Relaxed structures: R-3c Ti2O3(11-20) on Fm-3m TiC(100)

2 cells of Ti2O3(11-20) on 9 of TiC(100), with [1-100] along [011]; the film is strained by +4.1% and +0.0% in the plane and −1.6% along its normal. The learned potential PET-MAD placed the film on the substrate, for up to three pairs of terminations. DFT then relaxed up to 6 Å on each side of the interface, with the rest of the substrate held and the rest of the film rigid, and the same atoms of each slab alone.

The interface (54 C, 60 O and 94 Ti atoms), relaxed in r2SCAN+rVV10:
208
Lattice="-9.1767 0 0 -3.0589 -9.1767 0 0 0 38.4" pbc="T T F"
C -9.178 -6.118 7.254
C -6.119 -6.118 7.254
C -3.06 -6.118 7.254
C -9.178 -3.059 7.254
C -6.119 -3.059 7.254
C -3.06 -3.059 7.254
C -6.119 0 7.254
C -3.06 0 7.254
C -0.001 0 7.254
Ti -10.708 -7.647 7.355
Ti -7.649 -7.647 7.355
Ti -4.59 -7.647 7.355
Ti -7.649 -4.588 7.355
Ti -4.59 -4.588 7.355
Ti -1.531 -4.588 7.355
Ti -7.649 -1.529 7.355
Ti -4.59 -1.529 7.355
Ti -1.531 -1.529 7.355
Ti -9.178 -9.175 9.444
Ti -6.119 -9.175 9.444
Ti -3.06 -9.175 9.444
C -10.708 -7.648 9.427
C -7.649 -7.648 9.427
C -4.59 -7.648 9.427
Ti -9.178 -6.116 9.444
Ti -6.119 -6.116 9.444
Ti -3.06 -6.116 9.444
C -7.649 -4.589 9.427
C -4.59 -4.589 9.427
C -1.531 -4.589 9.427
Ti -9.178 -3.057 9.444
Ti -6.119 -3.057 9.444
Ti -3.06 -3.057 9.444
C -7.649 -1.53 9.427
C -4.59 -1.53 9.427
C -1.531 -1.53 9.427
Ti -10.707 -7.645 11.588
Ti -7.648 -7.645 11.588
Ti -4.589 -7.645 11.588
C -9.177 -6.119 11.581
C -6.118 -6.119 11.581
C -3.059 -6.119 11.581
Ti -7.648 -4.586 11.588
Ti -4.589 -4.586 11.588
Ti -1.53 -4.586 11.588
C -9.177 -3.06 11.581
C -6.118 -3.06 11.581
C -3.059 -3.06 11.581
Ti -7.648 -1.527 11.588
Ti -4.589 -1.527 11.588
Ti -1.53 -1.527 11.588
C -6.118 -0.001 11.581
C -3.059 -0.001 11.581
C 0 -0.001 11.581
C -10.707 -7.646 13.749
C -7.646 -7.643 13.749
Ti -9.183 -6.113 13.738
Ti -6.112 -6.11 13.74
Ti -3.059 -6.109 13.743
Ti -9.184 -3.067 13.74
Ti -6.112 -3.063 13.738
Ti -3.06 -3.067 13.743
C -7.649 -1.533 13.749
C -4.589 -1.529 13.749
Ti -6.118 0 13.724
Ti -3.058 0 13.729
Ti -0.002 0.001 13.729
C -4.587 -7.644 13.752
C -7.648 -4.588 13.769
C -4.586 -4.585 13.762
C -1.533 -4.59 13.762
C -1.532 -1.532 13.752
C -6.117 -9.162 15.899
Ti -10.707 -7.636 15.864
Ti -7.643 -7.612 15.852
Ti -4.585 -7.625 15.866
C -9.173 -6.11 15.924
C -6.114 -6.101 15.925
C -3.058 -6.123 15.93
Ti -10.703 -4.592 15.915
Ti -7.648 -4.588 15.87
Ti -4.593 -4.585 15.916
C -9.181 -3.075 15.925
C -6.122 -3.066 15.924
C -3.061 -3.054 15.93
Ti -7.652 -1.564 15.852
Ti -1.534 -1.552 15.866
Ti -4.589 -1.54 15.864
C -9.178 -0.015 15.899
C -6.118 0 15.893
Ti -6.134 -9.135 17.902
Ti -9.161 -0.043 17.902
Ti -6.118 0 17.887
Ti -9.159 -6.21 18.03
Ti -3.038 -6.174 18.044
Ti -6.136 -2.967 18.03
Ti -3.081 -3.004 18.044
C -10.701 -7.76 18.099
C -4.573 -7.695 18.122
C -7.631 -7.645 18.104
Ti -6.105 -6.153 18.058
Ti -9.19 -3.024 18.058
C -7.664 -1.532 18.104
C -1.546 -1.482 18.122
C -4.594 -1.418 18.099
C -4.569 -4.554 18.198
C -1.55 -4.623 18.198
C -7.647 -4.588 18.532
O -2.926 -6.487 20.043
O -9.472 -6.424 20.034
O -5.823 -2.753 20.034
O -3.192 -2.691 20.043
O -5.748 -6.235 20.057
O -9.546 -2.942 20.057
Ti -4.496 -7.73 20.205
Ti -10.588 -4.793 20.204
Ti -4.706 -4.384 20.204
Ti -1.623 -1.448 20.205
Ti -10.751 -7.935 20.256
Ti -4.544 -1.243 20.256
Ti -7.637 -5.86 20.474
Ti -7.658 -3.318 20.474
O -3.195 -9.176 20.924
O -2.923 -0.003 20.925
O -6.118 -0.001 21.188
O -8.921 -4.678 21.518
O -3.058 -4.589 21.492
O -6.374 -4.5 21.518
O -10.771 -7.023 22.185
O -7.489 -6.965 22.184
O -7.806 -2.213 22.184
O -4.523 -2.156 22.185
O -4.654 -6.968 22.267
O -1.464 -2.211 22.267
Ti -6.107 -8.254 22.793
Ti -9.163 -7.893 22.845
Ti -6.132 -1.286 22.845
Ti -9.188 -0.925 22.794
Ti -3.046 -6.022 22.891
Ti -3.073 -3.157 22.893
Ti -6.062 -5.585 23.031
Ti -9.233 -3.593 23.031
O -7.758 -9.152 23.699
O -4.438 -4.608 23.707
O -1.678 -4.571 23.708
O -7.536 -0.027 23.699
O -1.529 -0.001 23.793
O -7.648 -4.59 23.868
O -6.129 -6.949 24.526
O -9.165 -2.23 24.526
O -9.284 -6.88 24.63
O -6.01 -2.299 24.629
O -2.965 -6.89 24.664
O -3.152 -2.287 24.666
Ti -10.713 -8.17 25.407
Ti -4.58 -7.889 25.399
Ti -7.655 -5.876 25.402
Ti -10.698 -5.596 25.41
Ti -4.595 -3.582 25.407
Ti -7.639 -3.301 25.399
Ti -1.537 -1.288 25.402
Ti -4.58 -1.008 25.41
O -3.164 -9.163 26.179
O -9.072 -4.604 26.181
O -6.223 -4.575 26.179
O -2.954 -0.016 26.181
O -3.058 -4.589 26.315
O -6.117 0 26.315
O -10.708 -6.883 27.021
O -4.59 -2.294 27.021
O -7.586 -6.88 27.129
O -4.65 -6.888 27.128
O -7.708 -2.299 27.128
O -1.468 -2.291 27.129
Ti -6.16 -8.138 27.868
Ti -9.169 -7.86 27.909
Ti -3.066 -5.907 27.912
Ti -6.074 -5.631 27.868
Ti -9.218 -3.55 27.868
Ti -3.051 -3.272 27.909
Ti -6.125 -1.319 27.912
Ti -9.133 -1.042 27.868
O -7.764 -9.172 28.686
O -7.649 -4.594 28.724
O -4.472 -4.593 28.683
O -1.646 -4.583 28.686
O -7.531 -0.005 28.683
O -1.531 -0.006 28.724
O -6.119 -6.883 29.545
O -9.178 -2.294 29.545
O -2.896 -6.923 29.661
O -9.345 -6.842 29.665
O -5.955 -2.334 29.661
O -3.227 -2.254 29.665
Ti -4.544 -7.941 30.227
Ti -7.693 -5.826 30.23
Ti -7.603 -3.352 30.227
Ti -1.575 -1.237 30.23
Ti -10.699 -8.383 30.444
Ti -10.714 -5.385 30.448
Ti -4.581 -3.795 30.444
Ti -4.596 -0.797 30.448
O -3.175 -9.133 31.074
O -9.063 -4.632 31.075
O -6.234 -4.544 31.074
O -2.945 -0.043 31.075
O -3.066 -4.597 31.195
O -6.125 -0.008 31.195

The strained slab of R-3c Ti2O3(11-20) alone (60 O and 40 Ti atoms), relaxed in r2SCAN+rVV10:
100
Lattice="-9.1767 0 0 -3.0589 -9.1767 0 0 0 25.6" pbc="T T F"
O -6.115 -6.885 7.023
O -9.174 -2.297 7.023
O -2.94 -6.931 7.099
O -9.29 -6.84 7.099
O -5.999 -2.342 7.099
O -3.173 -2.252 7.099
Ti -4.592 -7.719 7.725
Ti -7.637 -6.051 7.725
Ti -7.651 -3.131 7.725
Ti -1.519 -1.463 7.725
Ti -10.725 -8.09 7.931
Ti -10.681 -5.68 7.931
Ti -4.607 -3.502 7.931
Ti -4.564 -1.092 7.931
O -3.175 -9.132 8.57
O -9.056 -4.639 8.57
O -6.234 -4.544 8.57
O -2.938 -0.05 8.57
O -3.056 -4.591 8.705
O -6.115 -0.003 8.705
O -10.703 -6.885 9.473
O -7.538 -6.882 9.519
O -4.692 -6.889 9.519
O -7.751 -2.3 9.519
O -4.586 -2.297 9.473
O -1.421 -2.294 9.519
Ti -6.094 -8.192 10.264
Ti -9.107 -7.902 10.329
Ti -3.123 -5.869 10.329
Ti -6.137 -5.579 10.264
Ti -9.153 -3.604 10.264
Ti -2.989 -3.313 10.329
Ti -6.182 -1.281 10.329
Ti -9.196 -0.99 10.264
O -10.619 -9.164 11.067
O -4.502 -4.576 11.067
O -1.611 -4.606 11.068
O -4.67 -0.018 11.068
O -7.645 -4.591 11.187
O -1.527 -0.003 11.187
O -6.115 -6.885 11.889
O -9.174 -2.297 11.889
O -9.269 -6.887 12.039
O -2.961 -6.884 12.038
O -6.02 -2.295 12.038
O -3.151 -2.299 12.039
Ti -10.71 -8.172 12.799
Ti -4.578 -7.891 12.79
Ti -7.652 -5.878 12.793
Ti -10.695 -5.598 12.801
Ti -4.593 -3.584 12.799
Ti -7.637 -3.303 12.79
Ti -1.534 -1.29 12.793
Ti -4.577 -1.01 12.801
O -3.161 -9.165 13.57
O -9.07 -4.606 13.573
O -6.22 -4.577 13.57
O -2.952 -0.018 13.573
O -3.056 -4.591 13.706
O -6.115 -0.003 13.706
O -10.706 -6.885 14.413
O -4.588 -2.296 14.413
O -7.583 -6.882 14.521
O -4.647 -6.89 14.519
O -7.706 -2.301 14.519
O -1.465 -2.293 14.521
Ti -6.157 -8.14 15.259
Ti -9.167 -7.863 15.301
Ti -3.064 -5.91 15.303
Ti -6.072 -5.633 15.259
Ti -9.216 -3.552 15.259
Ti -3.049 -3.274 15.301
Ti -6.123 -1.321 15.303
Ti -9.131 -1.044 15.259
O -7.762 -9.174 16.077
O -7.646 -4.596 16.115
O -4.47 -4.596 16.075
O -1.644 -4.586 16.077
O -7.529 -0.007 16.075
O -1.528 -0.008 16.115
O -6.117 -6.885 16.937
O -9.176 -2.296 16.937
O -2.894 -6.925 17.052
O -9.342 -6.844 17.056
O -5.953 -2.336 17.052
O -3.224 -2.256 17.056
Ti -4.542 -7.943 17.618
Ti -7.691 -5.828 17.622
Ti -7.601 -3.354 17.618
Ti -1.573 -1.239 17.622
Ti -10.696 -8.386 17.835
Ti -10.712 -5.387 17.839
Ti -4.578 -3.797 17.835
Ti -4.594 -0.799 17.839
O -3.173 -9.135 18.465
O -9.061 -4.634 18.466
O -6.232 -4.546 18.465
O -2.943 -0.046 18.466
O -3.063 -4.599 18.587
O -6.122 -0.01 18.587
